Relaxed structures from a DFT study of SiMe3Cl adsorbed on bare Co(0001)

They can include metastable forms and reference structures, such as a clean host or a free molecule. Learned potentials proposed many of the starting structures, and made any amorphous part.

A slab (C3ClCo64H9Si, net moment 115.4 μB), relaxed in r2SCAN+rVV10 with the first 32 atoms held:
78
Lattice="9.8533 0 0 -4.9267 8.5332 0 0 0 27" pbc="T T F"
Co 0 1.422 5
Co 2.463 1.422 5
Co 4.927 1.422 5
Co 7.39 1.422 5
Co -1.232 3.555 5
Co 1.232 3.555 5
Co 3.695 3.555 5
Co 6.158 3.555 5
Co -2.463 5.689 5
Co 0 5.689 5
Co 2.463 5.689 5
Co 4.927 5.689 5
Co -3.695 7.822 5
Co -1.232 7.822 5
Co 1.232 7.822 5
Co 3.695 7.822 5
Co 1.232 0.711 7.001
Co 3.695 0.711 7.001
Co 6.158 0.711 7.001
Co 8.622 0.711 7.001
Co 0 2.844 7.001
Co 2.463 2.844 7.001
Co 4.927 2.844 7.001
Co 7.39 2.844 7.001
Co -1.232 4.978 7.001
Co 1.232 4.978 7.001
Co 3.695 4.978 7.001
Co 6.158 4.978 7.001
Co -2.463 7.111 7.001
Co 0 7.111 7.001
Co 2.463 7.111 7.001
Co 4.927 7.111 7.001
Co -0.027 1.438 9.084
Co 2.41 1.439 9.085
Co 4.885 1.446 9.056
Co 7.35 1.445 9.056
Co -1.274 3.577 9.053
Co 1.191 3.582 9.055
Co 3.657 3.577 9.052
Co 6.118 3.578 9.065
Co -2.506 5.712 9.055
Co -0.041 5.713 9.06
Co 2.422 5.712 9.059
Co 4.888 5.712 9.054
Co -1.27 7.844 9.057
Co 1.19 7.845 9.062
Co 3.651 7.843 9.056
Co -3.736 7.861 9.089
Co 3.675 0.73 10.977
Co 6.125 0.73 10.988
Co 8.574 0.729 10.977
Co -0.04 2.876 10.974
Co 2.436 2.877 10.976
Co 4.893 2.865 10.988
Co 7.355 2.864 10.987
Co -1.265 4.996 10.982
Co 1.198 5.001 10.985
Co 3.661 4.997 10.982
Co 6.124 4.994 10.991
Co -2.487 7.114 10.975
Co -0.03 7.128 10.988
Co 2.426 7.128 10.988
Co 4.881 7.114 10.976
Co 1.198 0.73 11.111
Cl 1.203 0.351 13.619
H 2.752 3.436 13.562
H -0.307 3.455 13.562
H -1.221 2.383 14.627
H 3.653 2.364 14.639
C -0.329 3.01 14.562
C 2.766 2.996 14.565
Si 1.214 2.048 14.909
H -0.43 3.83 15.28
H 2.867 3.82 15.279
C 1.21 1.294 16.608
H 0.324 0.677 16.765
H 2.092 0.67 16.764
H 1.214 2.082 17.365

A slab (C3ClCo64H9Si, net moment 115.4 μB), relaxed in r2SCAN+rVV10 with the first 32 atoms held:
78
Lattice="9.8533 0 0 -4.9267 8.5332 0 0 0 27" pbc="T T F"
Co 0 1.422 5
Co 2.463 1.422 5
Co 4.927 1.422 5
Co 7.39 1.422 5
Co -1.232 3.555 5
Co 1.232 3.555 5
Co 3.695 3.555 5
Co 6.158 3.555 5
Co -2.463 5.689 5
Co 0 5.689 5
Co 2.463 5.689 5
Co 4.927 5.689 5
Co -3.695 7.822 5
Co -1.232 7.822 5
Co 1.232 7.822 5
Co 3.695 7.822 5
Co 1.232 0.711 7.001
Co 3.695 0.711 7.001
Co 6.158 0.711 7.001
Co 8.622 0.711 7.001
Co 0 2.844 7.001
Co 2.463 2.844 7.001
Co 4.927 2.844 7.001
Co 7.39 2.844 7.001
Co -1.232 4.978 7.001
Co 1.232 4.978 7.001
Co 3.695 4.978 7.001
Co 6.158 4.978 7.001
Co -2.463 7.111 7.001
Co 0 7.111 7.001
Co 2.463 7.111 7.001
Co 4.927 7.111 7.001
Co -0.028 1.438 9.082
Co 2.409 1.439 9.086
Co 4.884 1.446 9.057
Co 7.349 1.445 9.056
Co -1.275 3.577 9.053
Co 1.191 3.582 9.055
Co 3.655 3.577 9.053
Co 6.117 3.577 9.065
Co -2.507 5.712 9.055
Co -0.042 5.713 9.06
Co 2.422 5.712 9.06
Co 4.887 5.712 9.055
Co -1.27 7.844 9.057
Co 1.19 7.845 9.062
Co 3.65 7.843 9.056
Co -3.737 7.861 9.089
Co 3.674 0.73 10.979
Co 6.123 0.73 10.988
Co 8.573 0.729 10.975
Co -0.042 2.876 10.972
Co 2.435 2.876 10.977
Co 4.891 2.864 10.988
Co 7.354 2.864 10.988
Co -1.265 4.996 10.982
Co 1.196 5 10.985
Co 3.66 4.996 10.984
Co 6.123 4.993 10.99
Co -2.487 7.114 10.975
Co -0.032 7.128 10.988
Co 2.425 7.127 10.988
Co 4.881 7.113 10.977
Co 1.195 0.73 11.109
Cl 1.205 0.342 13.619
H -0.63 3.266 13.577
H 2.413 3.563 13.578
H 8.429 2.098 14.637
C -0.605 2.817 14.576
C 2.474 3.13 14.583
H 3.423 2.595 14.66
Si 1.031 2.021 14.92
H -0.791 3.617 15.298
H 2.485 3.961 15.294
C 1.104 1.258 16.613
H 0.29 0.546 16.76
H 2.048 0.735 16.77
H 1.016 2.035 17.377

A slab (C3ClCo64H9Si, net moment 115.4 μB), relaxed in r2SCAN+rVV10 with the first 32 atoms held:
78
Lattice="9.8533 0 0 -4.9267 8.5332 0 0 0 27" pbc="T T F"
Co 0 1.422 5
Co 2.463 1.422 5
Co 4.927 1.422 5
Co 7.39 1.422 5
Co -1.232 3.555 5
Co 1.232 3.555 5
Co 3.695 3.555 5
Co 6.158 3.555 5
Co -2.463 5.689 5
Co 0 5.689 5
Co 2.463 5.689 5
Co 4.927 5.689 5
Co -3.695 7.822 5
Co -1.232 7.822 5
Co 1.232 7.822 5
Co 3.695 7.822 5
Co 1.232 0.711 7.001
Co 3.695 0.711 7.001
Co 6.158 0.711 7.001
Co 8.622 0.711 7.001
Co 0 2.844 7.001
Co 2.463 2.844 7.001
Co 4.927 2.844 7.001
Co 7.39 2.844 7.001
Co -1.232 4.978 7.001
Co 1.232 4.978 7.001
Co 3.695 4.978 7.001
Co 6.158 4.978 7.001
Co -2.463 7.111 7.001
Co 0 7.111 7.001
Co 2.463 7.111 7.001
Co 4.927 7.111 7.001
Co -0.055 1.44 9.082
Co 2.421 1.449 9.052
Co 4.885 1.448 9.055
Co 7.362 1.439 9.088
Co -1.274 3.584 9.057
Co 1.19 3.579 9.054
Co 3.653 3.581 9.066
Co 6.116 3.578 9.056
Co -2.506 5.713 9.061
Co -0.043 5.713 9.061
Co 2.423 5.714 9.057
Co 4.882 5.713 9.055
Co -3.735 7.845 9.055
Co -1.274 7.847 9.06
Co 1.187 7.843 9.056
Co 3.653 7.861 9.088
Co 1.207 0.732 10.969
Co 3.656 0.732 10.985
Co 6.101 0.73 10.971
Co -0.029 2.878 10.976
Co 2.428 2.866 10.986
Co 4.887 2.867 10.99
Co 7.346 2.881 10.979
Co -1.267 5.002 10.989
Co 1.195 4.998 10.987
Co 3.66 4.998 10.991
Co 6.122 4.999 10.985
Co -2.496 7.131 10.984
Co -0.04 7.13 10.988
Co 2.419 7.118 10.98
Co 4.899 7.121 10.977
Co 8.585 0.733 11.11
Cl 8.169 0.79 13.625
H 1.52 1.984 13.62
H -3.765 7.458 13.622
C 1.089 2.049 14.625
C -4.172 7.505 14.638
H 0.561 3.001 14.7
H 4.967 6.686 14.749
Si -0.033 0.615 14.959
H 1.918 2.055 15.339
H -3.345 7.339 15.334
C 9.028 0.707 16.639
H 8.502 1.653 16.775
H 3.387 8.428 16.78
H -0.062 0.628 17.418

A slab (C3ClCo64H9Si, net moment 115.2 μB), relaxed in r2SCAN+rVV10 with the first 32 atoms held:
78
Lattice="9.8533 0 0 -4.9267 8.5332 0 0 0 27" pbc="T T F"
Co 0 1.422 5
Co 2.463 1.422 5
Co 4.927 1.422 5
Co 7.39 1.422 5
Co -1.232 3.555 5
Co 1.232 3.555 5
Co 3.695 3.555 5
Co 6.158 3.555 5
Co -2.463 5.689 5
Co 0 5.689 5
Co 2.463 5.689 5
Co 4.927 5.689 5
Co -3.695 7.822 5
Co -1.232 7.822 5
Co 1.232 7.822 5
Co 3.695 7.822 5
Co 1.232 0.711 7.001
Co 3.695 0.711 7.001
Co 6.158 0.711 7.001
Co 8.622 0.711 7.001
Co 0 2.844 7.001
Co 2.463 2.844 7.001
Co 4.927 2.844 7.001
Co 7.39 2.844 7.001
Co -1.232 4.978 7.001
Co 1.232 4.978 7.001
Co 3.695 4.978 7.001
Co 6.158 4.978 7.001
Co -2.463 7.111 7.001
Co 0 7.111 7.001
Co 2.463 7.111 7.001
Co 4.927 7.111 7.001
Co -1.27 3.577 9.048
Co 6.119 3.587 9.047
Co -0.039 5.72 9.041
Co -0.03 1.443 9.05
Co 2.426 1.449 9.063
Co 4.886 1.434 9.07
Co 7.343 1.439 9.053
Co 1.195 3.581 9.062
Co 3.645 3.587 9.066
Co -2.508 5.712 9.052
Co 2.438 5.72 9.08
Co 4.892 5.71 9.097
Co -3.746 7.847 9.077
Co 1.205 7.846 9.077
Co 3.659 7.831 9.084
Co -1.274 7.851 9.056
Co 4.903 2.861 10.929
Co -2.478 7.116 10.948
Co 1.175 0.731 11.026
Co 3.638 0.726 11.022
Co 6.104 0.743 11.026
Co 8.6 0.753 10.993
Co -0.056 2.87 10.96
Co 2.417 2.875 11.034
Co 7.373 2.853 10.973
Co -1.246 4.999 10.96
Co 1.206 5.014 10.967
Co 3.614 4.98 11.049
Co 6.175 4.962 11.027
Co -0.032 7.122 10.979
Co 2.405 7.167 11.083
Co 4.894 7.162 11.076
C 2.391 1.443 12.65
Si 7.607 0.135 12.927
Cl 4.949 5.55 12.878
H 3.243 0.901 13.099
H 1.482 0.968 13.068
H 2.416 2.468 13.072
H 5.339 1.34 13.239
C 6.149 0.939 13.853
H 4.795 7.979 14.126
H 6.55 1.771 14.44
C 3.784 8.267 14.402
H 5.721 0.197 14.536
H 8.747 0.616 15.047
H 3.341 7.45 14.98

A slab (C3ClCo64H9Si, net moment 103.7 μB), relaxed in rev-vdW-DF2 with the first 32 atoms held:
78
Lattice="9.8918 0 0 -4.9459 8.5665 0 0 0 27.1053" pbc="T T F"
Co 0 1.428 5.019
Co 2.473 1.428 5.019
Co 4.946 1.428 5.019
Co 7.419 1.428 5.019
Co -1.237 3.569 5.019
Co 1.237 3.569 5.019
Co 3.709 3.569 5.019
Co 6.182 3.569 5.019
Co -2.473 5.711 5.019
Co 0 5.711 5.019
Co 2.473 5.711 5.019
Co 4.946 5.711 5.019
Co -3.709 7.853 5.019
Co -1.237 7.853 5.019
Co 1.237 7.853 5.019
Co 3.709 7.853 5.019
Co 1.237 0.714 7.028
Co 3.709 0.714 7.028
Co 6.182 0.714 7.028
Co 8.656 0.714 7.028
Co 0 2.855 7.028
Co 2.473 2.855 7.028
Co 4.946 2.855 7.028
Co 7.419 2.855 7.028
Co -1.237 4.997 7.028
Co 1.237 4.997 7.028
Co 3.709 4.997 7.028
Co 6.182 4.997 7.028
Co -2.473 7.139 7.028
Co 0 7.139 7.028
Co 2.473 7.139 7.028
Co 4.946 7.139 7.028
Co 0.022 1.415 9.085
Co 2.472 1.414 9.084
Co 4.956 1.422 9.067
Co 7.43 1.423 9.068
Co -1.228 3.561 9.065
Co 1.247 3.564 9.063
Co 3.721 3.562 9.064
Co 6.193 3.563 9.07
Co -2.464 5.704 9.066
Co 0.01 5.705 9.067
Co 2.483 5.705 9.066
Co 4.958 5.705 9.066
Co -1.224 7.846 9.065
Co 1.247 7.846 9.068
Co 3.718 7.846 9.065
Co -3.699 7.859 9.084
Co 3.733 0.709 11.003
Co 6.189 0.709 11.016
Co 8.646 0.709 11.004
Co 0 2.866 10.999
Co 2.486 2.866 10.999
Co 4.955 2.852 11.012
Co 7.424 2.852 11.014
Co -1.228 4.992 11.011
Co 1.243 4.996 11.011
Co 3.716 4.992 11.011
Co 6.189 4.989 11.014
Co -2.455 7.117 11
Co 0.01 7.132 11.015
Co 2.477 7.132 11.014
Co 4.944 7.119 11
Co 1.243 0.715 11.106
Cl 1.25 0.363 13.609
H -0.397 3.392 13.637
H 2.712 3.49 13.624
C 2.733 3.049 14.636
H 3.649 2.446 14.723
C -0.379 2.955 14.651
H -1.256 2.298 14.751
Si 1.208 2.033 14.962
H -0.479 3.784 15.371
H 2.791 3.88 15.358
C 1.241 1.217 16.643
H 0.37 0.56 16.782
H 2.151 0.615 16.774
H 1.221 1.985 17.432

A slab (C3ClCo64H9Si, net moment 105.9 μB), relaxed in vdW-DF2 with the first 32 atoms held:
78
Lattice="10.2031 0 0 -5.1016 8.8362 0 0 0 27.9585" pbc="T T F"
Co 0 1.472 5.178
Co 2.55 1.472 5.178
Co 5.102 1.472 5.178
Co 7.652 1.472 5.178
Co -1.276 3.681 5.178
Co 1.276 3.681 5.178
Co 3.826 3.681 5.178
Co 6.377 3.681 5.178
Co -2.55 5.891 5.178
Co 0 5.891 5.178
Co 2.55 5.891 5.178
Co 5.102 5.891 5.178
Co -3.826 8.1 5.178
Co -1.276 8.1 5.178
Co 1.276 8.1 5.178
Co 3.826 8.1 5.178
Co 1.276 0.736 7.249
Co 3.826 0.736 7.249
Co 6.377 0.736 7.249
Co 8.928 0.736 7.249
Co 0 2.945 7.249
Co 2.55 2.945 7.249
Co 5.102 2.945 7.249
Co 7.652 2.945 7.249
Co -1.276 5.155 7.249
Co 1.276 5.155 7.249
Co 3.826 5.155 7.249
Co 6.377 5.155 7.249
Co -2.55 7.363 7.249
Co 0 7.363 7.249
Co 2.55 7.363 7.249
Co 5.102 7.363 7.249
Co 0.018 1.461 9.367
Co 2.559 1.461 9.366
Co 5.115 1.465 9.358
Co 7.666 1.465 9.359
Co -1.264 3.673 9.356
Co 1.288 3.675 9.354
Co 3.841 3.673 9.355
Co 6.39 3.674 9.361
Co -2.538 5.883 9.358
Co 0.013 5.883 9.358
Co 2.564 5.883 9.358
Co 5.116 5.883 9.358
Co -3.813 8.098 9.367
Co -1.261 8.092 9.357
Co 1.289 8.092 9.359
Co 3.838 8.092 9.357
Co 0.006 2.948 11.35
Co 2.565 2.948 11.349
Co 1.285 0.732 11.397
Co 3.845 0.73 11.355
Co 6.387 0.73 11.362
Co 8.929 0.73 11.355
Co 5.113 2.94 11.36
Co 7.662 2.94 11.361
Co -1.264 5.148 11.359
Co 3.836 5.148 11.359
Co 6.387 5.146 11.362
Co 1.286 5.15 11.358
Co -2.535 7.348 11.354
Co 5.106 7.349 11.353
Co 0.012 7.356 11.362
Co 2.559 7.356 11.361
H -0.29 3.447 14.256
H 2.841 3.457 14.251
Cl 1.285 0.406 14.556
C -0.284 3.145 15.307
C 2.841 3.154 15.302
H -1.178 2.543 15.488
H 3.739 2.557 15.481
Si 1.282 2.196 15.736
H -0.354 4.053 15.915
H 2.907 4.063 15.91
C 1.286 1.63 17.532
H 0.404 1.028 17.758
H 2.173 1.033 17.755
H 1.285 2.498 18.2

A slab (C3ClCo64H9Si, net moment 103.1 μB), relaxed in rev-vdW-DF2 with the first 32 atoms held:
78
Lattice="9.8918 0 0 -4.9459 8.5665 0 0 0 27.1053" pbc="T T F"
Co 0 1.428 5.019
Co 2.473 1.428 5.019
Co 4.946 1.428 5.019
Co 7.419 1.428 5.019
Co -1.237 3.569 5.019
Co 1.237 3.569 5.019
Co 3.709 3.569 5.019
Co 6.182 3.569 5.019
Co -2.473 5.711 5.019
Co 0 5.711 5.019
Co 2.473 5.711 5.019
Co 4.946 5.711 5.019
Co -3.709 7.853 5.019
Co -1.237 7.853 5.019
Co 1.237 7.853 5.019
Co 3.709 7.853 5.019
Co 1.237 0.714 7.028
Co 3.709 0.714 7.028
Co 6.182 0.714 7.028
Co 8.656 0.714 7.028
Co 0 2.855 7.028
Co 2.473 2.855 7.028
Co 4.946 2.855 7.028
Co 7.419 2.855 7.028
Co -1.237 4.997 7.028
Co 1.237 4.997 7.028
Co 3.709 4.997 7.028
Co 6.182 4.997 7.028
Co -2.473 7.139 7.028
Co 0 7.139 7.028
Co 2.473 7.139 7.028
Co 4.946 7.139 7.028
Co 0.01 1.426 9.047
Co 2.478 1.427 9.072
Co 4.943 1.419 9.067
Co 7.42 1.421 9.056
Co -1.231 3.567 9.058
Co 1.247 3.571 9.068
Co 3.703 3.575 9.071
Co 6.192 3.575 9.054
Co -2.473 5.705 9.058
Co 0.008 5.712 9.058
Co 2.486 5.716 9.073
Co 4.952 5.704 9.088
Co 1.249 7.848 9.073
Co 3.713 7.844 9.084
Co -3.715 7.854 9.073
Co -1.233 7.853 9.061
Co 1.222 0.715 11.038
Co 3.692 0.708 11.04
Co 6.173 0.718 11.013
Co 8.668 0.744 11.008
Co 4.962 2.846 10.956
Co 7.439 2.843 10.996
Co -0.019 2.868 10.989
Co -1.218 4.995 10.993
Co 1.242 5.011 11
Co 6.234 4.968 11.041
Co -2.453 7.123 10.974
Co 0.003 7.13 11.001
Co 2.462 2.85 11.05
Co 3.674 4.987 11.053
Co 4.942 7.146 11.057
Co 2.445 7.161 11.082
C 2.435 1.422 12.649
Si 7.704 0.029 12.934
Cl 5.008 5.463 12.893
H 1.522 0.938 13.075
H 3.299 0.876 13.095
H 2.458 2.455 13.078
H 5.424 1.2 13.286
C 6.241 0.793 13.902
H 4.933 7.925 14.077
C 3.933 8.247 14.384
H 6.632 1.619 14.52
H 5.816 0.02 14.565
H 8.959 0.609 14.974
H 3.5 7.469 15.035

A slab (C3ClCo64H9Si, net moment 105.1 μB), relaxed in vdW-DF2 with the first 32 atoms held:
78
Lattice="10.2031 0 0 -5.1016 8.8362 0 0 0 27.9585" pbc="T T F"
Co 0 1.472 5.178
Co 2.55 1.472 5.178
Co 5.102 1.472 5.178
Co 7.652 1.472 5.178
Co -1.276 3.681 5.178
Co 1.276 3.681 5.178
Co 3.826 3.681 5.178
Co 6.377 3.681 5.178
Co -2.55 5.891 5.178
Co 0 5.891 5.178
Co 2.55 5.891 5.178
Co 5.102 5.891 5.178
Co -3.826 8.1 5.178
Co -1.276 8.1 5.178
Co 1.276 8.1 5.178
Co 3.826 8.1 5.178
Co 1.276 0.736 7.249
Co 3.826 0.736 7.249
Co 6.377 0.736 7.249
Co 8.928 0.736 7.249
Co 0 2.945 7.249
Co 2.55 2.945 7.249
Co 5.102 2.945 7.249
Co 7.652 2.945 7.249
Co -1.276 5.155 7.249
Co 1.276 5.155 7.249
Co 3.826 5.155 7.249
Co 6.377 5.155 7.249
Co -2.55 7.363 7.249
Co 0 7.363 7.249
Co 2.55 7.363 7.249
Co 5.102 7.363 7.249
Co 7.663 1.466 9.338
Co -1.263 3.681 9.339
Co -2.551 5.881 9.347
Co 0.01 5.889 9.345
Co -3.814 8.109 9.345
Co 1.287 8.088 9.343
Co 0.01 1.46 9.352
Co 2.563 1.469 9.363
Co 5.101 1.473 9.368
Co 1.292 3.68 9.355
Co 3.828 3.677 9.393
Co 6.38 3.685 9.367
Co 2.57 5.89 9.352
Co 5.109 5.875 9.376
Co -1.264 8.104 9.352
Co 3.814 8.102 9.357
Co 6.382 0.721 11.317
Co -0.026 2.946 11.33
Co 7.697 2.921 11.321
Co -1.252 5.149 11.339
Co 1.285 5.163 11.339
Co -2.541 7.329 11.318
Co 0.007 7.356 11.337
Co 5.105 7.403 11.304
Co 1.285 0.733 11.4
Co 3.82 0.725 11.401
Co 8.934 0.751 11.416
Co 2.51 2.922 11.389
Co 5.145 2.931 11.375
Co 3.803 5.164 11.409
Co 6.413 5.169 11.411
Co 2.54 7.36 11.43
C 2.552 1.455 13.165
Cl 5.123 4.365 13.365
Si 3.13 8.535 13.383
H 1.683 0.944 13.599
H 3.446 0.953 13.565
H 2.558 2.478 13.566
H 6.096 0.944 14.058
H 5.288 7.374 14.133
C 6.917 0.437 14.568
C 4.433 7.852 14.612
H 7.399 1.156 15.239
H 1.396 8.468 15.181
H 4.798 8.676 15.235
H 3.959 7.116 15.272
